Relaxed structures: Pmc21 InGaN2(100) [wurtzite (11-20)] on P4/nmm LaSF(001)

1 cell of InGaN2(100) on 2 of LaSF(001), with [010] along [110]; the film is strained by +4.8% and −2.3% in the plane and −0.3% along its normal. The learned potential PET-MAD placed the film on the substrate, for up to three pairs of terminations. DFT then relaxed up to 6 Å on each side of the interface, with the rest of the substrate held and the rest of the film rigid, and the same atoms of each slab alone.

The strained slab of Pmc21 InGaN2(100) [wurtzite (11-20)] alone (14 Ga, 14 In and 28 N atoms), relaxed in r2SCAN+rVV10:
56
Lattice="4.0386 4.0386 0 -4.0386 4.0386 0 0 0 35.84" pbc="T T F"
N 1.45 3.745 7.121
N -1.723 4.61 7.121
Ga 1.114 1.944 7.423
Ga 0.078 4.946 7.423
In -1.828 3.192 8.724
In 2.869 3.85 8.724
N -0.201 1.702 8.829
N 0.32 6.261 8.829
N 1.524 3.716 10.447
N -1.695 4.537 10.446
Ga 0.892 1.869 10.491
Ga 0.154 5.166 10.49
N -0.185 1.685 12.121
In -1.795 3.208 12.123
In 2.858 3.812 12.121
N 0.337 6.24 12.122
Ga 0.877 1.865 13.787
N 1.509 3.71 13.787
N -1.688 4.555 13.788
Ga 0.163 5.18 13.788
N -0.185 1.685 15.451
In -1.795 3.208 15.453
In 2.858 3.812 15.451
N 0.337 6.24 15.452
Ga 0.877 1.865 17.117
N 1.509 3.71 17.116
N -1.688 4.555 17.118
Ga 0.163 5.18 17.118
N -0.185 1.685 18.781
In -1.795 3.208 18.783
In 2.858 3.812 18.781
N 0.337 6.24 18.783
Ga 0.877 1.865 20.447
N 1.509 3.71 20.447
N -1.688 4.555 20.448
Ga 0.163 5.18 20.448
N -0.185 1.685 22.111
In -1.795 3.208 22.113
In 2.858 3.812 22.111
N 0.337 6.24 22.113
Ga 0.877 1.865 23.777
N 1.509 3.71 23.777
N -1.688 4.555 23.778
Ga 0.163 5.18 23.778
N -0.174 1.688 25.432
In -1.791 3.204 25.43
In 2.861 3.814 25.428
N 0.336 6.234 25.432
Ga 0.876 1.869 27.125
N 1.506 3.713 27.139
N -1.689 4.557 27.14
Ga 0.156 5.188 27.127
In -1.795 3.006 28.612
In 3.055 3.819 28.61
N -0.197 1.706 28.721
N 0.318 6.26 28.724

The interface (12 F, 14 Ga, 14 In, 12 La, 28 N and 12 S atoms), relaxed in r2SCAN+rVV10:
92
Lattice="4.0386 4.0386 0 -4.0386 4.0386 0 0 0 56" pbc="T T F"
S -2.017 4.04 6.801
S 2.022 4.04 6.801
La 0.004 2.014 7.696
La 0.004 6.053 7.696
F -4.033 4.034 9.314
F 0.006 4.034 9.314
F -2.017 6.054 9.312
F 2.022 6.054 9.312
La -2.017 4.037 10.918
La 2.022 4.037 10.918
S 0 2.019 11.741
S 0 6.058 11.741
S -2.019 4.039 13.847
S 2.019 4.039 13.847
La 0 2.019 14.669
La 0 6.058 14.669
F 0 0 16.26
F -2.019 2.019 16.26
F 2.019 2.019 16.26
F 0 4.039 16.26
La -2.019 4.039 17.852
La 2.019 4.039 17.852
S 0 2.019 18.674
S 0 6.058 18.674
S -2.019 4.039 20.779
S 2.019 4.039 20.779
La -0.005 2.016 21.603
La 0.004 6.064 21.603
F -2.016 2.023 23.185
F 2.017 2.026 23.215
F -0.005 4.043 23.215
F 4.036 4.038 23.185
La 1.992 4.034 24.831
La -2.011 4.069 24.829
S -0.094 1.987 25.437
S 0.036 6.155 25.436
N 1.771 3.848 27.509
N -1.823 4.292 27.51
In 0.874 1.91 27.704
In 0.115 5.189 27.705
N -0.622 1.817 29.207
Ga -1.984 3.271 29.164
Ga 2.792 4.009 29.163
N 0.208 6.686 29.207
In 0.726 1.915 30.886
N 1.724 3.831 30.857
N -1.805 4.338 30.858
In 0.109 5.339 30.887
N -0.637 1.821 32.527
Ga -1.983 3.29 32.528
Ga 2.769 4.014 32.527
N 0.204 6.704 32.528
In 0.712 1.922 34.191
N 1.707 3.833 34.191
N -1.809 4.35 34.193
In 0.097 5.357 34.193
N -0.637 1.821 35.857
Ga -1.983 3.29 35.858
Ga 2.769 4.014 35.857
N 0.204 6.704 35.858
In 0.712 1.922 37.522
N 1.707 3.833 37.522
N -1.809 4.35 37.523
In 0.097 5.357 37.523
N -0.637 1.821 39.187
Ga -1.983 3.29 39.188
Ga 2.769 4.014 39.187
N 0.204 6.704 39.188
In 0.712 1.922 40.852
N 1.707 3.833 40.852
N -1.809 4.35 40.853
In 0.097 5.357 40.853
N -0.637 1.821 42.517
Ga -1.983 3.29 42.518
Ga 2.769 4.014 42.517
N 0.204 6.704 42.518
In 0.712 1.922 44.182
N 1.707 3.833 44.182
N -1.809 4.35 44.183
In 0.097 5.357 44.183
Ga -1.993 3.28 45.814
Ga 2.783 4.019 45.811
N -0.623 1.829 45.858
N 0.195 6.686 45.86
N 1.695 3.855 47.48
N -1.83 4.371 47.479
In 0.716 1.97 47.582
In 0.056 5.348 47.584
Ga -2.08 3.07 48.887
Ga 2.997 4.106 48.887
N -0.706 1.869 49.187
N 0.157 6.768 49.188

The strained slab of Pmc21 InGaN2(100) [wurtzite (11-20)] alone (14 Ga, 14 In and 28 N atoms), relaxed in r2SCAN+rVV10:
56
Lattice="4.0386 4.0386 0 -4.0386 4.0386 0 0 0 35.84" pbc="T T F"
N 1.685 3.855 7.126
N -1.823 4.386 7.127
In 0.886 1.931 7.21
In 0.101 5.184 7.211
N -0.653 1.834 8.699
Ga -1.995 3.314 8.721
Ga 2.756 4.027 8.721
N 0.197 6.723 8.699
In 0.702 1.934 10.403
N 1.706 3.848 10.418
N -1.816 4.362 10.419
In 0.095 5.369 10.405
N -0.644 1.833 12.063
Ga -1.991 3.302 12.064
Ga 2.762 4.026 12.064
N 0.197 6.716 12.065
In 0.704 1.934 13.728
N 1.7 3.845 13.728
N -1.817 4.362 13.729
In 0.089 5.369 13.73
N -0.644 1.833 15.393
Ga -1.991 3.302 15.395
Ga 2.762 4.026 15.394
N 0.197 6.716 15.395
In 0.704 1.934 17.058
N 1.7 3.845 17.058
N -1.817 4.362 17.059
In 0.089 5.369 17.06
N -0.644 1.833 18.723
Ga -1.991 3.302 18.725
Ga 2.762 4.026 18.724
N 0.197 6.716 18.725
In 0.704 1.934 20.388
N 1.7 3.845 20.388
N -1.817 4.362 20.389
In 0.089 5.369 20.39
N -0.644 1.833 22.053
Ga -1.991 3.302 22.055
Ga 2.762 4.026 22.054
N 0.197 6.716 22.055
In 0.704 1.934 23.718
N 1.7 3.845 23.718
N -1.817 4.362 23.719
In 0.089 5.369 23.72
Ga 2.776 4.031 25.348
N -0.63 1.841 25.395
Ga -2.001 3.292 25.351
N 0.187 6.698 25.397
N 1.687 3.867 27.017
N -1.837 4.383 27.016
In 0.709 1.983 27.119
In 0.048 5.36 27.121
Ga -2.088 3.082 28.424
Ga 2.989 4.118 28.424
N -0.714 1.881 28.724
N 0.149 6.78 28.725
